Relaxed structures: Ba2ScAgO4

In Ba2ScAgO4, every Sc atom was replaced by Y or Lu. Each began in the structure of Ba2ScAgO4, and the atoms and the lattice relaxed within its symmetry.

Ba2ScAgO4 (P4/mmm), relaxed in WC (Quantum ESPRESSO):
{"group": "P4/mmm", "cell": {"a": 4.102, "c": 8.35}, "sites": [["Ag", "1a", 0, 0, 0], ["Ba", "2h", 0.5, 0.5, 0.2786], ["O", "2e", 0, 0.5, 0.5], ["O", "2g", 0, 0, 0.2399], ["Sc", "1b", 0, 0, 0.5]]}

Ba2ScAgO4 (P4/mmm), relaxed in vdW-DF3-opt1 (Quantum ESPRESSO):
{"group": "P4/mmm", "cell": {"a": 4.104, "c": 8.372}, "sites": [["Ag", "1a", 0, 0, 0], ["Ba", "2h", 0.5, 0.5, 0.2781], ["O", "2e", 0, 0.5, 0.5], ["O", "2g", 0, 0, 0.24], ["Sc", "1b", 0, 0, 0.5]]}

Ba2YAgO4 (P4/mmm), unstable to distortion according to a learned potential, relaxed in WC (Quantum ESPRESSO):
{"group": "P4/mmm", "cell": {"a": 4.311, "c": 8.524}, "sites": [["Ag", "1a", 0, 0, 0], ["Ba", "2h", 0.5, 0.5, 0.282], ["O", "2e", 0, 0.5, 0.5], ["O", "2g", 0, 0, 0.2338], ["Y", "1b", 0, 0, 0.5]]}

Ba2YAgO4 (P4/mmm), unstable to distortion according to a learned potential, relaxed in vdW-DF3-opt1 (Quantum ESPRESSO):
{"group": "P4/mmm", "cell": {"a": 4.311, "c": 8.547}, "sites": [["Ag", "1a", 0, 0, 0], ["Ba", "2h", 0.5, 0.5, 0.2813], ["O", "2e", 0, 0.5, 0.5], ["O", "2g", 0, 0, 0.2339], ["Y", "1b", 0, 0, 0.5]]}

Ba2LuAgO4 (P4/mmm), relaxed in PBEsol (VASP):
{"group": "P4/mmm", "cell": {"a": 4.25, "c": 8.431}, "sites": [["Ag", "1a", 0, 0, 0], ["Ba", "2h", 0.5, 0.5, 0.2819], ["Lu", "1b", 0, 0, 0.5], ["O", "2e", 0, 0.5, 0.5], ["O", "2g", 0, 0, 0.2357]]}

Ba2LuAgO4 (P4/mmm), relaxed in r2SCAN (VASP):
{"group": "P4/mmm", "cell": {"a": 4.279, "c": 8.511}, "sites": [["Ag", "1a", 0, 0, 0], ["Ba", "2h", 0.5, 0.5, 0.2816], ["Lu", "1b", 0, 0, 0.5], ["O", "2e", 0, 0.5, 0.5], ["O", "2g", 0, 0, 0.2356]]}

Ba2LuAgO4 (P4/mmm), held on the lattice of Ba2ScAgO4, relaxed in HSE06 (VASP):
{"group": "P4/mmm", "cell": {"a": 4.122, "c": 8.433}, "sites": [["Ag", "1a", 0, 0, 0], ["Ba", "2h", 0.5, 0.5, 0.2781], ["Lu", "1b", 0, 0, 0.5], ["O", "2e", 0, 0.5, 0.5], ["O", "2g", 0, 0, 0.2342]]}

Ba2LuAgO4 (P4/mmm), held on the lattice of Ba2ScAgO4, relaxed in PBEsol (VASP):
{"group": "P4/mmm", "cell": {"a": 4.098, "c": 8.327}, "sites": [["Ag", "1a", 0, 0, 0], ["Ba", "2h", 0.5, 0.5, 0.2759], ["Lu", "1b", 0, 0, 0.5], ["O", "2e", 0, 0.5, 0.5], ["O", "2g", 0, 0, 0.2351]]}

Ba2LuAgO4 (P4/mmm), held on the lattice of Ba2ScAgO4, relaxed in r2SCAN (VASP):
{"group": "P4/mmm", "cell": {"a": 4.128, "c": 8.416}, "sites": [["Ag", "1a", 0, 0, 0], ["Ba", "2h", 0.5, 0.5, 0.276], ["Lu", "1b", 0, 0, 0.5], ["O", "2e", 0, 0.5, 0.5], ["O", "2g", 0, 0, 0.2349]]}
